Relaxed surfaces of Sc3SbSe2 (R-3m)

Miller indices refer to the conventional cell with roughly a = 3.9 Å, c = 29.5 Å. A slab's termination, or an adsorbate's site, needn't be the most stable one. Unless it was free, the lattice is the bulk crystal's, which may come from another functional.

A (01-12) slab (5 Sb, 15 Sc and 10 Se atoms), relaxed in r2SCAN:
30
Lattice="3.9505 0 0 0 10.1981 0 0 0 31.1734" pbc="T T F"
Se 0 8.131 7.623
Sc 1.975 6.307 8.362
Sb 0 4.251 8.606
Sc 1.975 9.305 9.061
Sc 1.975 2.502 9.747
Se 0 0.569 10.385
Se 1.975 7.318 10.865
Sc 0 5.447 11.437
Sc 0 8.675 12.244
Sb 1.975 3.583 12.293
Sc 0 1.622 12.969
Se 1.975 9.957 13.716
Se 0 6.595 14.108
Sc 1.975 4.754 14.89
Sb 0 2.803 15.587
Sc 1.975 7.902 15.587
Sc 1.975 0.853 16.284
Se 0 9.21 17.065
Se 1.975 5.848 17.457
Sc 0 3.985 18.205
Sb 1.975 2.023 18.88
Sc 0 7.13 18.929
Sc 0 0.16 19.737
Se 1.975 8.487 20.308
Se 0 5.038 20.788
Sc 1.975 3.105 21.426
Sc 1.975 6.5 22.113
Sb 0 1.356 22.567
Sc 1.975 9.498 22.812
Se 0 7.674 23.55

A (01-15) slab (10 Sb, 30 Sc and 20 Se atoms), relaxed in r2SCAN:
60
Lattice="7.9011 0 0 1.9753 11.4592 0 0 0 29.7381" pbc="T T F"
Sc 1.971 11.262 8.022
Sb 5.922 4.826 8.591
Sb 1.979 4.889 8.586
Se 1.974 8.805 8.669
Se 5.927 8.819 8.699
Sc 4.016 6.878 8.973
Sc 7.836 6.87 8.978
Sc 3.928 2.883 9.208
Sc 7.924 2.871 9.237
Se 1.987 0.848 9.255
Se 5.915 0.855 9.259
Sc 3.979 9.735 10.398
Sc 7.871 9.736 10.398
Sc 1.978 5.244 11.646
Se 3.951 7.215 11.63
Se 7.9 7.215 11.632
Sc 5.922 5.235 11.655
Sb 3.948 3.191 11.945
Sc 1.974 1.106 12.018
Sc 5.926 1.108 12.017
Sb 7.903 3.198 11.971
Se 1.975 10.549 12.192
Se 5.925 10.555 12.208
Sc 1.98 8.038 13.404
Sc 5.921 8.051 13.386
Se 1.976 5.533 14.551
Se 5.926 5.538 14.553
Sc 7.901 3.544 14.778
Sc 3.951 3.554 14.762
Sb 1.975 1.473 14.869
Sb 5.926 1.473 14.869
Sc 1.974 10.852 14.976
Sc 5.926 10.862 14.96
Se 3.95 8.874 15.187
Se 7.901 8.869 15.185
Sc 3.946 6.368 16.334
Sc 7.906 6.355 16.352
Se 3.951 3.857 17.546
Se 7.902 3.851 17.53
Sc 1.976 1.841 17.72
Sc 5.926 1.839 17.721
Sb 1.978 11.215 17.793
Sb 5.924 11.208 17.768
Se 1.974 7.191 18.108
Se 5.927 7.191 18.106
Sc 3.947 9.162 18.092
Sc 7.905 9.171 18.083
Sc 1.947 4.671 19.34
Sc 5.956 4.67 19.34
Sc 0.023 0.064 20.53
Sc 3.928 0.076 20.502
Se 1.964 2.099 20.483
Se 5.937 2.091 20.479
Sc 1.91 7.528 20.765
Sc 5.991 7.536 20.76
Se 7.9 5.588 21.039
Se 3.952 5.601 21.069
Sb 7.904 9.581 21.147
Sb 3.946 9.517 21.152
Sc 3.955 3.144 21.716

A (01-18) slab (5 Sb, 15 Sc and 10 Se atoms), relaxed in r2SCAN:
30
Lattice="3.9505 0 0 0 13.492 0 0 0 26.1904" pbc="T T F"
Se 0 2.214 7.523
Sb 0 6.347 7.725
Sc 1.975 4.153 7.849
Sc 0 13.063 8.317
Sc 1.975 8.303 8.477
Se 0 10.363 8.56
Se 1.975 0.027 10.031
Sc 0 2.031 10.262
Sc 1.975 10.776 10.536
Sb 1.975 4.086 10.608
Sc 0 6.137 10.756
Se 1.975 8.072 11.163
Se 0 11.167 12.512
Sc 1.975 13.163 12.769
Sb 0 1.73 13.095
Sc 0 8.476 13.095
Sc 1.975 3.789 13.421
Se 0 5.785 13.678
Se 1.975 8.88 15.027
Sc 0 10.816 15.434
Sb 1.975 12.866 15.583
Sc 1.975 6.176 15.655
Sc 0 1.429 15.928
Se 1.975 3.433 16.159
Se 0 6.589 17.63
Sc 1.975 8.65 17.714
Sc 0 3.89 17.873
Sc 1.975 12.799 18.341
Sb 0 10.605 18.465
Se 0 1.247 18.667

A (1 1 -2 18) slab (9 Sb, 27 Sc and 18 Se atoms), relaxed in r2SCAN:
54
Lattice="6.8425 0 0 2.2808 15.468 0 0 0 25.1662" pbc="T T F"
Sb 1.1 4.852 7.149
Se 8.193 14.966 7.409
Sc 6.791 2.206 7.623
Se 3.277 9.855 7.562
Sc 2.062 7.384 7.839
Sc 2.415 12.388 7.803
Sb 4.44 3.258 8.479
Se 4.652 13.382 8.722
Sc 3.715 0.444 8.761
Sc 5.818 5.737 8.916
Se 6.728 8.382 8.896
Sc 5.445 10.762 8.982
Sb 1.319 1.673 9.949
Sc 2.25 4.394 9.904
Se 7.895 11.927 10.017
Sc 2.368 14.551 9.955
Se 3.445 6.884 10.08
Sc 2.222 9.428 10.119
Sc 5.755 2.797 11.165
Sb 4.635 0.16 11.326
Se 6.867 5.36 11.343
Sc 5.677 13.006 11.268
Sc 5.708 7.895 11.391
Se 4.509 10.417 11.425
Se 3.451 3.87 12.512
Sc 2.331 1.272 12.59
Sc 2.281 6.387 12.583
Sc 2.23 11.503 12.576
Sb 3.421 14.121 12.583
Se 7.953 8.905 12.654
Se 6.895 2.358 13.742
Sc 5.697 4.879 13.775
Se 4.537 7.414 13.823
Sb 6.769 12.614 13.84
Sc 8.008 15.236 13.899
Sc 5.649 9.977 14.001
Sc 2.34 3.346 15.047
Se 3.509 0.847 15.149
Se 1.117 5.891 15.086
Sb 3.242 11.101 15.217
Sc 4.475 13.691 15.211
Sc 2.311 8.38 15.262
Sc 5.959 2.013 16.184
Se 4.676 4.393 16.27
Sc 5.586 7.038 16.25
Sc 7.69 12.33 16.405
Se 9.033 14.861 16.444
Sb 6.964 9.516 16.688
Sc 2.5 5.391 17.328
Sc 2.147 0.386 17.363
Sc 4.613 10.568 17.543
Se 1.285 2.92 17.604
Se 5.492 13.277 17.757
Sb 3.461 7.922 18.017

A (0 2 -2 13) slab (16 Sb, 48 Sc and 32 Se atoms), relaxed in r2SCAN with the first 34 atoms held:
96
Lattice="7.9011 0 0 1.9753 24.799 0 0 0 25.8703" pbc="T T F"
Sc 1.975 18.111 10.998
Sc 5.926 18.111 10.998
Se 3.951 20.114 11.07
Se 7.901 20.114 11.07
Sc 3.951 9.331 11.564
Sc 7.901 9.331 11.564
Sc 1.975 0.552 12.13
Sc 5.926 0.552 12.13
Se 1.975 23.348 12.058
Se 5.926 23.348 12.058
Sb 3.951 2.62 12.25
Sb 7.901 2.62 12.25
Sc 1.975 4.689 12.369
Sc 5.926 4.689 12.369
Se 3.951 6.692 12.441
Se 7.901 6.692 12.441
Sc 1.975 20.708 12.935
Sc 5.926 20.708 12.935
Se 1.975 9.925 13.429
Se 5.926 9.925 13.429
Sc 3.951 11.929 13.501
Sc 7.901 11.929 13.501
Sb 1.975 13.997 13.621
Sb 5.926 13.997 13.621
Sc 3.951 16.065 13.741
Sc 7.901 16.065 13.741
Se 1.975 18.069 13.812
Se 5.926 18.069 13.812
Sc 1.975 7.286 14.306
Sc 5.926 7.286 14.306
Se 3.951 21.302 14.801
Se 7.901 21.302 14.801
Sc 1.975 23.306 14.872
Sc 5.926 23.306 14.872
Sb 5.925 17.939 7.868
Sb 1.975 17.996 7.876
Se 1.975 13.878 8.025
Se 5.925 13.887 8.03
Sc 1.975 24.465 7.997
Sc 3.934 15.825 8.177
Sc 7.917 15.826 8.177
Se 1.975 21.943 8.332
Sc 4.016 19.97 8.402
Sc 7.835 19.969 8.402
Se 5.926 21.948 8.361
Sc 1.975 11.37 9.088
Sc 5.926 11.373 9.085
Sb 1.979 4.724 9.213
Sb 5.922 4.723 9.211
Se 1.985 0.637 9.315
Se 5.916 0.637 9.315
Sc 7.901 2.64 9.514
Sc 3.95 2.657 9.506
Se 1.975 8.727 9.644
Se 5.926 8.729 9.643
Sc 3.952 6.689 9.778
Sc 7.9 6.682 9.779
Sc 3.98 22.735 10.139
Sc 7.872 22.735 10.139
Se 3.949 11.995 10.759
Se 7.902 11.995 10.759
Sc 1.975 13.986 10.791
Sc 5.926 13.983 10.787
Sb 3.95 16.062 10.92
Sb 7.901 16.063 10.92
Sb 1.975 0.555 14.95
Sb 5.926 0.555 14.95
Sc 3.951 2.632 15.079
Sc 7.901 2.635 15.083
Se 1.977 4.623 15.111
Se 5.925 4.623 15.111
Sc 3.922 18.682 15.731
Sc 7.93 18.682 15.731
Sc 1.974 9.929 16.092
Sc 5.927 9.935 16.091
Se 3.95 7.891 16.227
Se 7.901 7.889 16.227
Sc 1.976 13.96 16.364
Sc 5.926 13.978 16.357
Se 3.941 15.98 16.555
Se 7.911 15.98 16.555
Sb 3.947 11.893 16.658
Sb 7.905 11.894 16.659
Sc 3.951 5.248 16.782
Sc 7.901 5.245 16.785
Se 1.975 19.469 17.51
Se 5.926 19.473 17.539
Sc 3.885 21.447 17.468
Sc 7.967 21.447 17.468
Sc 1.992 0.792 17.693
Sc 5.91 0.792 17.693
Se 3.951 2.74 17.845
Se 7.902 2.731 17.84
Sc 5.926 16.951 17.873
Sb 5.926 23.42 17.995
Sb 1.976 23.477 18.003

A (0 2 -2 13) slab (8 Sb, 24 Sc and 16 Se atoms), relaxed in r2SCAN with the first 19 atoms held:
48
Lattice="3.9505 0 0 1.9753 24.799 0 0 0 25.376" pbc="T T F"
Se 3.951 11.971 10.687
Sc 1.975 13.974 10.758
Sb 3.951 16.043 10.878
Sc 1.975 18.111 10.998
Se 3.951 20.114 11.07
Sc 3.951 9.331 11.564
Sc 1.975 0.552 12.13
Se 1.975 23.348 12.058
Sb 3.951 2.62 12.25
Sc 1.975 4.689 12.369
Se 3.951 6.692 12.441
Sc 1.975 20.708 12.935
Se 1.975 9.925 13.429
Sc 3.951 11.929 13.501
Sb 1.975 13.997 13.621
Sc 3.951 16.065 13.741
Se 1.975 18.069 13.812
Sc 1.975 7.286 14.306
Se 3.951 21.302 14.801
Sb 1.975 17.938 7.846
Sc 1.975 24.401 7.833
Se 1.975 13.864 7.989
Sc 3.951 15.8 8.136
Se 1.975 21.896 8.334
Sc 3.951 19.904 8.406
Sc 1.975 11.353 9.032
Sb 1.975 4.737 9.217
Se 1.975 0.644 9.306
Sc 3.951 2.664 9.496
Se 1.975 8.724 9.639
Sc 3.951 6.694 9.779
Sc 3.951 22.728 10.15
Sc 1.975 23.308 14.948
Sb 1.975 0.553 14.955
Sc 3.951 2.632 15.086
Se 1.975 4.624 15.114
Sc 3.951 18.647 15.792
Sc 1.975 9.956 16.095
Se 3.951 7.898 16.227
Sc 1.975 14.112 16.362
Se 3.951 15.98 16.498
Sb 3.951 11.942 16.62
Sc 3.951 5.25 16.787
Se 1.975 19.47 17.471
Sc 3.951 21.39 17.494
Sc 1.975 0.772 17.704
Se 3.951 2.734 17.839
Sb 1.975 23.431 18.025

A (01-15) slab (5 Sb, 15 Sc and 10 Se atoms), relaxed in r2SCAN with the first 11 atoms held:
30
Lattice="3.9505 0 0 1.9753 11.4592 0 0 0 28.5516" pbc="T T F"
Sc 1.975 5.244 11.773
Sb 3.951 3.176 11.901
Sc 1.975 1.108 12.03
Se 1.975 10.57 12.199
Sc 1.975 8.054 13.385
Se 1.975 5.539 14.572
Sc 3.951 3.541 14.74
Sb 1.975 1.473 14.869
Sc 1.975 10.865 14.998
Se 3.951 8.867 15.166
Sc 3.951 6.352 16.353
Sc 1.975 11.175 7.817
Sb 1.975 4.845 8.63
Se 1.975 8.769 8.686
Sc 3.951 6.828 8.997
Se 1.975 0.832 9.242
Sc 3.951 2.844 9.165
Sc 3.951 9.741 10.408
Se 3.951 7.212 11.641
Se 3.951 3.839 17.544
Sc 1.975 1.832 17.728
Sb 1.975 11.197 17.799
Se 1.975 7.177 18.122
Sc 3.951 9.16 18.075
Sc 1.975 4.645 19.409
Se 1.975 2.085 20.436
Sc 3.951 0.201 20.527
Sc 1.975 7.516 20.799
Se 3.951 5.615 21.003
Sb 3.951 9.588 21.1

A (1 1 -2 15) slab (16 Sb, 48 Sc and 32 Se atoms), relaxed in r2SCAN:
96
Lattice="13.6851 0 0 -1.1404 14.0122 0 0 0 26.1095" pbc="T T F"
Sb 4.531 6.409 7.782
Sb 11.334 6.363 7.811
Se 0.057 11.151 7.752
Se 6.822 11.224 7.838
Sc -0.785 13.553 7.907
Sc 12.331 8.907 8.263
Sc 5.523 8.975 8.262
Se 2.359 1.113 8.523
Se 9.268 1.14 8.55
Sc 10.216 3.766 8.524
Sc 3.332 3.9 8.479
Sc 8.804 12.472 8.972
Sc 2.097 12.489 9.086
Se 3.352 10.074 9.227
Se 10.213 10.114 9.22
Sb 7.872 4.938 9.283
Sb 0.985 4.986 9.254
Sc 2.412 7.454 9.46
Sc 9.231 7.472 9.479
Sc 7.057 2.156 9.801
Sc 0.157 2.259 9.822
Se 4.514 13.709 9.973
Se 11.363 13.696 9.988
Sc 5.666 11.238 10.293
Sc 12.598 11.203 10.34
Se 0.045 8.667 10.534
Sc 5.673 6.178 10.596
Sc 12.498 6.183 10.609
Se 6.87 8.682 10.564
Sb 4.678 3.504 10.848
Sb 11.498 3.52 10.949
Sc 3.469 0.925 11.097
Sc 10.277 0.922 11.107
Se 1.141 12.36 11.546
Se 7.967 12.357 11.48
Sc 2.289 9.837 11.726
Sc 9.163 9.83 11.731
Se 3.444 7.301 11.919
Se 10.279 7.303 11.925
Sc 9.117 4.747 12.019
Sc 2.295 4.755 11.983
Sb 1.188 2.126 12.373
Sb 8.014 2.122 12.385
Sc 5.649 13.526 12.519
Sc 12.535 13.524 12.595
Se 4.556 10.956 12.878
Se 11.414 10.964 12.888
Sc 12.544 8.467 13.029
Sc 5.703 8.42 13.081
Se 0.006 5.93 13.231
Se 6.833 5.922 13.222
Sc 5.712 3.362 13.515
Sc 12.597 3.361 13.591
Sb 4.514 0.748 13.736
Sb 11.373 0.752 13.724
Sc 2.267 12.131 14.126
Sc 9.13 12.139 14.09
Se 1.117 9.585 14.19
Se 7.968 9.583 14.184
Sc 2.272 7.049 14.384
Sc 9.084 7.056 14.378
Se 3.42 4.527 14.563
Se 10.28 4.529 14.629
Sc 2.233 1.949 15.013
Sc 9.11 1.952 15.002
Sb 6.749 13.367 15.16
Sb -0.116 13.382 15.261
Se 11.377 8.204 15.546
Sc 5.749 10.703 15.5
Sc 12.573 10.709 15.514
Se 4.517 8.219 15.575
Sc 12.581 5.648 15.817
Sc 5.649 5.683 15.769
Se 0.047 3.177 16.137
Se 6.884 3.191 16.121
Sc 5.546 0.615 16.287
Sc 12.33 0.718 16.309
Sc 2.15 9.432 16.649
Sc 9.016 9.414 16.631
Sb 10.375 11.949 16.827
Se 1.21 6.812 16.882
Se 8.034 6.772 16.889
Sb 3.576 11.9 16.856
Sc 2.465 4.397 17.024
Sc 9.442 4.414 17.138
Se 10.119 1.734 17.56
Se 3.343 1.761 17.586
Sc 1.23 12.987 17.631
Sc 8.031 13.121 17.585
Sc 12.724 7.911 17.847
Sc 5.916 7.98 17.846
Sc 5.347 3.333 18.203
Se 11.425 5.662 18.272
Sb 0.031 10.477 18.327
Sb 6.913 10.523 18.299
Se 4.504 5.735 18.358
